Relaxed structures from a DFT study of randomly placed Al atoms on Mo sites in Mo3Al (Pm-3n); 3.1 per 100 lattice sites, or 4% of the Mo sites

They can include metastable forms, forms that only their symmetry keeps from distorting, and reference structures, such as a clean host or a free molecule. Many lattices were held, and may come from another functional. Learned potentials proposed many of the starting structures, and made any amorphous part.

A periodic cell (54 Al and 138 Mo atoms), relaxed in PBEsol with the lattice free:
192
Lattice="-0.0013 -9.8304 -9.822 0.0054 -9.8286 9.8202 -14.7253 0.0031 -0.005" pbc="T T T"
Al -9.811 -9.833 -9.811
Al -2.468 -12.282 -7.37
Mo -13.558 -9.857 -7.388
Mo -8.529 -9.831 -7.368
Mo -6.124 -9.833 -7.365
Mo -3.682 -9.82 -7.366
Mo -1.22 -9.824 -7.366
Al -7.354 -7.375 -7.363
Al -2.448 -7.369 -7.355
Al -12.269 -12.288 -7.346
Al -11.043 -9.868 -7.316
Mo -9.813 -12.256 -6.133
Mo -4.908 -12.287 -6.137
Mo -0.03 -12.254 -6.146
Mo -14.707 -7.362 -6.087
Mo -9.817 -7.378 -6.134
Mo -4.906 -7.377 -6.138
Al -9.811 -14.743 -4.906
Al -4.903 -14.745 -4.909
Al -12.216 -13.513 -4.853
Mo -7.361 -13.517 -4.912
Mo -2.453 -13.509 -4.906
Mo -7.364 -11.063 -4.906
Mo -2.448 -11.052 -4.911
Mo -12.284 -10.993 -4.922
Al -9.802 -9.821 -4.918
Al -4.909 -9.832 -4.906
Al -0.001 -9.814 -4.904
Mo -12.26 -8.588 -4.926
Mo -7.362 -8.599 -4.904
Mo -2.459 -8.6 -4.906
Mo -12.271 -6.117 -4.924
Mo -7.361 -6.143 -4.911
Mo -2.463 -6.137 -4.907
Al -9.819 -4.916 -4.906
Al -0.004 -4.906 -4.901
Mo -14.71 -12.271 -3.686
Mo -9.813 -12.27 -3.672
Mo -4.907 -12.293 -3.679
Mo -14.722 -7.363 -3.689
Mo -9.81 -7.373 -3.676
Mo -4.91 -7.368 -3.692
Mo -11.03 -14.757 -2.47
Mo -13.499 -14.744 -2.492
Mo -8.577 -14.748 -2.456
Mo -6.132 -14.749 -2.455
Mo -3.679 -14.746 -2.453
Mo -1.236 -14.739 -2.466
Al -12.262 -12.275 -2.469
Al -7.36 -12.292 -2.455
Al -2.449 -12.29 -2.465
Mo -13.489 -9.828 -2.454
Mo -11.037 -9.826 -2.463
Mo -8.585 -9.826 -2.46
Al -12.271 -7.372 -2.466
Al -7.359 -7.372 -2.452
Mo -8.592 -4.914 -2.454
Mo -6.137 -4.913 -2.455
Mo -3.688 -4.919 -2.462
Mo -1.229 -4.919 -2.456
Al -7.359 -2.461 -2.458
Al -2.46 -2.464 -2.463
Mo -6.139 -9.833 -2.448
Mo -3.684 -9.843 -2.448
Mo -1.219 -9.835 -2.444
Al -2.457 -7.371 -2.45
Mo -13.499 -4.911 -2.447
Mo -11.048 -4.909 -2.446
Al -12.271 -2.456 -2.448
Mo -14.699 -17.173 -1.307
Mo -9.818 -17.197 -1.236
Mo -4.9 -17.205 -1.225
Mo -14.713 -12.278 -1.235
Mo -9.818 -12.284 -1.22
Mo -4.911 -12.284 -1.229
Mo -9.814 -7.368 -1.229
Mo -4.9 -7.359 -1.234
Mo -0.013 -7.355 -1.23
Mo -9.806 -2.454 -1.238
Mo -4.908 -2.457 -1.231
Mo -0.01 -2.453 -1.241
Al -12.265 -18.425 -0.108
Mo -7.362 -18.429 -0.004
Mo -2.44 -18.433 -0.013
Mo -7.364 -15.976 0.003
Mo -2.448 -15.98 -0.02
Mo -12.296 -15.903 -0.03
Al -9.821 -14.741 -0.002
Al -4.909 -14.744 0
Al -0.008 -14.735 -0.013
Mo -12.27 -13.505 -0.019
Mo -7.365 -13.519 -0.001
Mo -2.453 -13.519 -0.009
Mo -7.351 -11.06 0.001
Mo -2.458 -11.122 -0.002
Mo -12.273 -11.043 -0.012
Al -9.81 -9.828 -0.004
Al -4.891 -9.829 0
Al -0.012 -9.832 -0.003
Mo -12.274 -8.61 -0.003
Mo -7.352 -8.604 -0.001
Al -2.451 -8.598 -0.008
Mo -12.263 -6.163 -0.003
Mo -7.36 -6.146 0.002
Mo -2.459 -6.077 -0.009
Al -9.819 -4.91 0.007
Al -4.913 -4.905 -0.001
Al -0.009 -4.905 0.004
Mo -12.267 -3.694 0.014
Mo -7.364 -3.687 0.004
Mo -2.459 -3.674 -0.003
Mo -12.288 -1.285 0.036
Mo -7.369 -1.231 -0.005
Mo -2.446 -1.22 -0.007
Al -4.909 -0.002 -0.001
Mo -9.789 -17.182 1.225
Mo -4.895 -17.207 1.225
Al -0.051 -17.14 1.22
Mo -14.718 -12.284 1.221
Mo -9.814 -12.29 1.227
Mo -4.911 -12.286 1.228
Mo -9.813 -7.378 1.224
Mo -4.902 -7.357 1.23
Mo -0.019 -7.359 1.223
Mo -4.907 -2.454 1.226
Mo -0.014 -2.461 1.223
Mo -9.811 -2.434 1.212
Al -12.285 -17.199 2.44
Al -12.267 -12.289 2.447
Mo -13.486 -9.827 2.446
Mo -3.683 -9.845 2.444
Mo -1.218 -9.836 2.44
Al -12.266 -7.377 2.439
Al -2.462 -7.373 2.436
Al -13.499 -4.965 2.39
Mo -8.595 -14.752 2.452
Mo -3.686 -14.75 2.452
Mo -13.493 -14.75 2.461
Mo -11.035 -14.747 2.465
Mo -6.136 -14.745 2.453
Mo -1.229 -14.746 2.462
Al -7.363 -12.295 2.454
Al -2.451 -12.293 2.451
Mo -11.039 -9.825 2.455
Mo -8.584 -9.837 2.455
Mo -6.141 -9.836 2.451
Al -7.361 -7.378 2.453
Mo -10.982 -4.928 2.482
Mo -8.58 -4.911 2.458
Mo -6.134 -4.915 2.457
Mo -3.692 -4.92 2.457
Mo -1.291 -4.908 2.464
Al -7.357 -2.462 2.456
Mo -9.814 -12.288 3.684
Mo -4.907 -12.288 3.678
Mo 0.003 -12.29 3.677
Mo -9.808 -7.372 3.679
Mo -4.907 -7.367 3.691
Mo -0.014 -7.347 3.673
Al -4.908 -14.739 4.909
Mo -12.267 -13.51 4.913
Mo -7.362 -13.515 4.908
Mo -2.451 -13.512 4.903
Mo -12.267 -11.064 4.909
Mo -7.356 -11.058 4.907
Mo -2.449 -11.053 4.9
Al -9.809 -9.827 4.911
Al -4.9 -9.827 4.904
Al 0.004 -9.819 4.904
Mo -12.265 -8.614 4.904
Mo -7.351 -8.604 4.91
Mo -2.452 -8.6 4.898
Mo -12.255 -6.207 4.874
Mo -7.364 -6.146 4.908
Mo -2.443 -6.144 4.903
Al 0.003 -4.903 4.89
Mo -14.719 -12.277 6.129
Mo -9.815 -12.286 6.137
Mo -4.904 -12.28 6.133
Mo -9.81 -7.368 6.129
Mo -4.91 -7.375 6.137
Mo -0.001 -7.361 6.128
Al -12.262 -7.361 7.343
Mo -13.493 -9.839 7.358
Mo -11.034 -9.834 7.37
Mo -8.576 -9.834 7.371
Mo -6.128 -9.83 7.358
Mo -3.675 -9.826 7.362
Mo -1.233 -9.835 7.361
Al -7.358 -7.377 7.367
Al -2.451 -7.374 7.355
Al -14.713 -9.821 9.792

A periodic cell (54 Al and 138 Mo atoms), relaxed in PBEsol with the lattice free:
192
Lattice="4.9161 -9.8172 4.9081 14.7462 4.9066 -0.0019 -0.0028 4.9093 14.7284" pbc="T T T"
Mo 9.839 2.442 1.23
Mo 14.75 2.451 1.226
Mo 6.146 0.012 2.446
Mo 8.604 0.003 2.449
Mo 11.05 -0.009 2.447
Al 12.288 2.456 2.449
Mo 13.54 4.908 2.449
Al 2.458 -2.457 2.454
Al 7.373 -2.451 2.454
Mo 1.235 -0.003 2.455
Mo 3.692 0.013 2.454
Mo 13.509 -0.009 2.478
Mo 15.97 -0.017 2.472
Al 7.393 2.465 2.45
Mo 9.83 -2.459 3.67
Mo 14.747 -2.453 3.737
Mo 4.916 -2.448 3.678
Mo 9.831 2.448 3.683
Mo 14.744 2.44 3.664
Mo 4.92 2.458 3.675
Mo 7.367 -8.594 4.911
Mo 7.364 -6.135 4.917
Mo 12.3 -6.132 4.911
Al 4.916 -4.902 4.9
Al 9.828 -4.907 4.874
Al 14.757 -4.91 4.916
Mo 2.464 -3.675 4.92
Mo 7.362 -3.68 4.915
Mo 12.298 -3.686 4.922
Mo 17.217 -3.691 4.908
Mo 2.464 -1.217 4.909
Mo 7.366 -1.22 4.913
Mo 12.287 -1.225 4.909
Mo 17.223 -1.229 4.908
Al 4.919 0.01 4.905
Al 9.834 -0.006 4.91
Al 14.744 0.004 4.931
Mo 2.453 1.224 4.901
Mo 7.383 1.223 4.899
Mo 12.291 1.225 4.902
Mo 7.388 3.679 4.898
Mo 12.29 3.677 4.906
Al 9.844 4.905 4.917
Al 14.751 4.901 4.908
Mo 4.921 -7.375 6.132
Mo 9.832 -7.356 6.138
Mo 9.822 -2.457 6.145
Mo 4.909 -2.439 6.128
Mo 14.732 -2.442 6.143
Mo 9.832 2.444 6.137
Mo 14.734 2.448 6.13
Mo 4.917 2.46 6.148
Al 7.36 -7.352 7.361
Mo 3.74 -4.905 7.365
Mo 6.081 -4.907 7.363
Al 8.583 -4.906 7.363
Al 11.09 -4.914 7.363
Mo 13.598 -4.903 7.365
Mo 15.995 -4.897 7.368
Al 2.464 -2.46 7.363
Al 7.352 -2.464 7.362
Al 12.294 -2.474 7.363
Al 17.21 -2.442 7.36
Mo 1.234 -0.007 7.363
Mo 3.686 0.006 7.358
Mo 6.144 0.001 7.363
Mo 8.582 -0.01 7.362
Mo 11.045 -0.015 7.367
Mo 13.443 -0.009 7.366
Al 15.966 -0.002 7.371
Al 12.278 2.45 7.36
Al 2.459 2.455 7.358
Al 7.375 2.454 7.362
Mo 8.601 4.904 7.369
Mo 11.061 4.905 7.371
Mo 13.524 4.897 7.36
Mo 4.917 -7.372 8.595
Mo 9.828 -2.454 8.587
Mo 4.914 -2.438 8.593
Mo 14.736 -2.441 8.613
Mo 9.827 2.448 8.583
Mo 14.732 2.44 8.575
Mo 4.915 2.453 8.589
Mo 14.752 7.362 8.584
Mo 7.367 -6.135 9.806
Al 4.914 -4.907 9.83
Mo 7.363 -3.68 9.807
Mo 12.3 -3.682 9.81
Mo 17.216 -3.694 9.808
Mo 2.459 -1.215 9.817
Mo 7.367 -1.221 9.811
Mo 12.291 -1.232 9.819
Mo 17.215 -1.23 9.819
Al 4.914 0.005 9.818
Al 9.83 -0.003 9.821
Al 14.743 0.002 9.815
Mo 2.459 1.229 9.813
Mo 7.37 1.22 9.824
Mo 12.291 1.225 9.825
Mo 17.213 1.23 9.809
Mo 2.451 3.684 9.822
Mo 7.357 3.674 9.829
Mo 12.285 3.661 9.811
Al 9.831 4.904 9.828
Al 14.744 4.909 9.815
Mo 12.285 6.124 9.809
Al 9.835 -4.908 9.858
Mo 4.921 -7.366 11.044
Mo 4.912 -2.45 11.036
Mo 4.915 2.45 11.047
Mo 9.84 2.456 11.044
Mo 14.748 2.454 11.037
Mo 14.748 7.366 11.044
Mo 9.827 -2.458 11.059
Mo 14.746 -2.455 11.052
Mo 6.154 -4.912 12.272
Mo 8.605 -4.906 12.276
Mo 11.066 -4.909 12.283
Al 7.369 -2.453 12.269
Al 12.283 -2.462 12.271
Al 17.208 -2.468 12.263
Mo 3.686 -0.004 12.268
Mo 6.143 0.007 12.275
Mo 8.596 0.005 12.269
Mo 11.055 0.004 12.273
Mo 13.505 -0.017 12.274
Mo 15.97 -0.02 12.282
Mo 18.433 -0.016 12.274
Al 12.298 2.446 12.273
Al 2.46 2.455 12.272
Al 7.369 2.468 12.276
Al 17.214 2.451 12.266
Mo 3.672 4.914 12.277
Mo 6.077 4.91 12.277
Al 8.6 4.911 12.27
Mo 11.125 4.9 12.263
Mo 13.526 4.909 12.268
Mo 15.989 4.906 12.267
Al 12.296 7.355 12.269
Mo 14.776 2.472 13.431
Mo 9.822 -2.453 13.497
Mo 14.742 -2.459 13.492
Mo 4.913 -2.438 13.492
Mo 4.912 2.453 13.501
Mo 9.845 2.461 13.503
Mo 9.843 7.36 13.499
Mo 14.748 7.353 13.492
Al 4.908 -4.915 14.717
Al 9.819 -4.908 14.731
Mo 7.362 -3.68 14.728
Mo 12.27 -3.679 14.738
Mo 17.195 -1.292 14.727
Mo 7.364 -1.23 14.732
Mo 12.287 -1.23 14.728
Al 4.905 0.004 14.731
Al 9.826 0.002 14.723
Al 14.753 -0.008 14.724
Mo 2.445 1.241 14.726
Mo 7.369 1.217 14.724
Mo 12.303 1.219 14.716
Al 17.258 1.227 14.672
Mo 2.456 3.698 14.725
Mo 7.356 3.677 14.72
Mo 12.283 3.682 14.724
Mo 17.174 3.751 14.711
Al -0.003 4.906 14.72
Al 4.906 4.914 14.73
Al 9.831 4.908 14.712
Al 14.728 4.91 14.724
Mo 7.361 6.135 14.726
Mo 12.283 6.144 14.726
Mo 12.291 8.591 14.723
Mo 9.829 -2.451 15.959
Mo 14.748 -2.468 15.954
Mo 4.893 -2.446 15.963
Mo 4.909 2.457 15.954
Mo 9.836 2.458 15.963
Al 14.684 2.503 15.95
Mo 6.13 -4.906 17.176
Al 7.367 -2.452 17.185
Al 12.283 -2.465 17.183
Mo 3.687 -0.003 17.194
Mo 6.139 0.002 17.18
Mo 8.598 0.004 17.172
Mo 11.046 -0.002 17.183
Mo 13.508 0 17.19
Mo 15.962 -0.035 17.207
Mo 18.432 -0.005 17.162
Al 12.286 2.449 17.195
Al 17.18 2.454 17.183
Mo 4.904 -2.447 18.414
Mo 9.83 -2.443 18.398

A periodic cell (54 Al and 138 Mo atoms), relaxed in PBEsol with the lattice free:
192
Lattice="-0.0028 -9.8212 -9.8236 -0.0019 -9.8217 9.8241 -14.7347 -4.9142 -0.0006" pbc="T T T"
Mo -9.834 -12.271 -8.602
Mo -4.918 -12.287 -8.587
Mo -13.508 -14.739 -7.368
Mo -11.049 -14.725 -7.368
Mo -8.605 -14.729 -7.374
Al -12.292 -12.282 -7.377
Al -7.365 -12.265 -7.361
Al -2.465 -12.279 -7.36
Mo -6.07 -9.819 -7.357
Mo -3.675 -9.822 -7.361
Mo -1.212 -9.819 -7.363
Mo -9.835 -12.269 -6.134
Mo -4.915 -12.294 -6.13
Mo -0.008 -12.285 -6.144
Mo -0.003 -7.372 -6.125
Mo -12.281 -18.35 -4.916
Mo -12.279 -15.95 -4.918
Mo -7.352 -15.953 -4.893
Al -14.735 -14.744 -4.909
Al -9.822 -14.736 -4.919
Al -4.909 -14.75 -4.919
Mo -12.282 -13.493 -4.915
Mo -7.364 -13.509 -4.911
Mo -2.457 -13.502 -4.902
Mo -12.277 -11.052 -4.911
Mo -7.355 -11.057 -4.913
Mo -2.458 -11.053 -4.905
Al -14.733 -9.827 -4.917
Al -9.821 -9.823 -4.928
Al -4.903 -9.827 -4.903
Mo -7.353 -8.59 -4.919
Mo -2.453 -8.6 -4.921
Mo -2.452 -6.141 -4.919
Mo -9.808 -17.191 -3.689
Mo -4.91 -17.176 -3.676
Mo -9.831 -12.274 -3.68
Mo -4.909 -12.295 -3.674
Mo -0.008 -12.279 -3.681
Mo -9.832 -7.374 -3.677
Mo -4.912 -7.361 -3.683
Mo -0.001 -7.364 -3.685
Mo -13.51 -19.628 -2.47
Mo -11.048 -19.636 -2.466
Mo -8.6 -19.639 -2.452
Al -12.279 -17.179 -2.461
Al -7.367 -17.193 -2.453
Mo -13.507 -14.73 -2.463
Mo -11.052 -14.73 -2.46
Mo -8.603 -14.739 -2.465
Mo -6.152 -14.746 -2.459
Mo -3.687 -14.712 -2.478
Mo -1.234 -14.721 -2.453
Al -12.282 -12.279 -2.451
Al -7.373 -12.28 -2.455
Mo -13.511 -9.828 -2.452
Mo -11.053 -9.828 -2.462
Mo -8.601 -9.824 -2.465
Mo -6.148 -9.822 -2.457
Mo -3.688 -9.818 -2.453
Mo -1.23 -9.818 -2.452
Al -12.285 -7.366 -2.453
Al -7.375 -7.369 -2.458
Al -2.459 -7.365 -2.46
Mo -6.144 -4.911 -2.458
Mo -3.686 -4.914 -2.46
Mo -1.233 -4.913 -2.463
Al -2.472 -17.192 -2.449
Al -2.462 -12.269 -2.443
Mo -9.825 -17.189 -1.242
Al -4.972 -17.243 -1.203
Mo -0.014 -17.198 -1.23
Mo -9.818 -12.282 -1.23
Mo -4.929 -12.281 -1.233
Mo -0.003 -12.277 -1.233
Mo -9.83 -7.37 -1.229
Mo -4.917 -7.373 -1.241
Mo -0.003 -7.363 -1.229
Mo -0.007 -2.46 -1.227
Mo -12.292 -23.327 -0.012
Mo -12.284 -20.878 -0.019
Mo -7.364 -20.889 0.014
Al -4.921 -19.657 0.007
Al -14.724 -19.641 -0.012
Al -9.832 -19.645 0.009
Mo -2.489 -18.485 0.025
Mo -12.279 -18.417 -0.014
Mo -7.362 -18.426 0.017
Mo -12.277 -15.962 -0.009
Mo -7.356 -15.95 -0.001
Al -2.353 -15.961 0.005
Al -14.732 -14.739 -0.007
Al -9.815 -14.739 -0.005
Al -4.907 -14.73 0.029
Mo -12.277 -13.508 0.004
Mo -7.359 -13.498 0.001
Mo -2.451 -13.44 0.03
Mo -12.281 -11.053 0.006
Mo -7.378 -11.048 -0.003
Mo -2.454 -11.037 0.006
Al -14.734 -9.825 -0.001
Al -9.828 -9.828 -0.004
Al -4.916 -9.831 -0.005
Mo -12.28 -8.601 0.002
Mo -7.375 -8.599 -0.003
Mo -2.453 -8.586 -0.002
Mo -12.278 -6.142 0.002
Mo -7.377 -6.139 -0.004
Mo -2.45 -6.138 0
Al -9.827 -4.911 -0.003
Al -4.912 -4.912 -0.007
Mo -7.369 -3.697 0.003
Mo -2.456 -3.698 -0.001
Mo -2.458 -1.245 0.011
Al -0.004 -0.005 -0.003
Mo -9.836 -17.197 1.216
Mo -0.014 -17.2 1.228
Mo -9.83 -12.288 1.218
Mo -4.927 -12.284 1.233
Mo -0.003 -12.279 1.226
Mo -9.817 -7.365 1.226
Mo -4.911 -7.368 1.159
Mo -0.002 -7.371 1.217
Mo -0.003 -2.452 1.229
Mo -4.911 -17.212 1.293
Mo -13.506 -14.726 2.447
Mo -11.06 -14.738 2.446
Mo -1.175 -14.715 2.429
Mo -6.144 -9.821 2.442
Mo -3.676 -9.816 2.44
Mo -1.222 -9.823 2.449
Al -7.354 -7.363 2.448
Mo -6.148 -4.91 2.446
Mo -3.677 -4.928 2.443
Mo -13.504 -19.646 2.451
Mo -11.102 -19.649 2.454
Al -8.59 -19.649 2.454
Al -12.29 -17.185 2.451
Al -7.373 -17.205 2.454
Al -2.447 -17.183 2.455
Mo -8.604 -14.743 2.455
Mo -6.211 -14.731 2.452
Al -3.69 -14.676 2.521
Al -12.28 -12.279 2.468
Al -7.382 -12.27 2.461
Al -2.46 -12.274 2.471
Mo -13.512 -9.814 2.464
Mo -11.046 -9.813 2.459
Mo -8.597 -9.811 2.456
Al -12.275 -7.362 2.45
Al -2.461 -7.368 2.453
Mo -1.228 -4.913 2.455
Mo -9.842 -17.198 3.685
Mo -4.925 -17.174 3.696
Mo -14.728 -12.292 3.674
Mo -9.833 -12.295 3.678
Mo -4.93 -12.269 3.694
Mo -0.007 -12.273 3.687
Mo -9.81 -7.37 3.675
Al -4.908 -7.367 3.665
Mo -12.279 -18.431 4.914
Mo -12.283 -15.975 4.912
Mo -7.364 -15.956 4.91
Al -9.819 -14.746 4.909
Al -4.924 -14.718 4.916
Mo -12.28 -13.579 4.909
Mo -7.379 -13.499 4.921
Mo -2.447 -13.496 4.913
Al -12.281 -11.053 4.908
Mo -7.38 -11.052 4.915
Mo -2.463 -11.043 4.914
Al -14.722 -9.825 4.911
Al -9.84 -9.824 4.909
Al -4.918 -9.804 4.907
Al -0.003 -9.829 4.906
Mo -7.366 -8.606 4.928
Mo -2.464 -8.6 4.932
Mo -2.451 -6.13 4.931
Mo -14.734 -17.196 6.142
Mo -9.838 -12.296 6.145
Mo -0.015 -7.379 6.133
Mo -4.924 -12.262 6.157
Al -12.291 -12.28 7.347
Mo -13.514 -14.733 7.371
Mo -11.053 -14.732 7.37
Mo -8.604 -14.737 7.37
Al -7.38 -12.276 7.376
Al -2.463 -12.275 7.372
Mo -6.15 -9.818 7.362
Mo -3.678 -9.806 7.352
Mo -1.221 -9.821 7.361
Mo -9.833 -12.277 8.595
Mo -4.914 -12.277 8.599
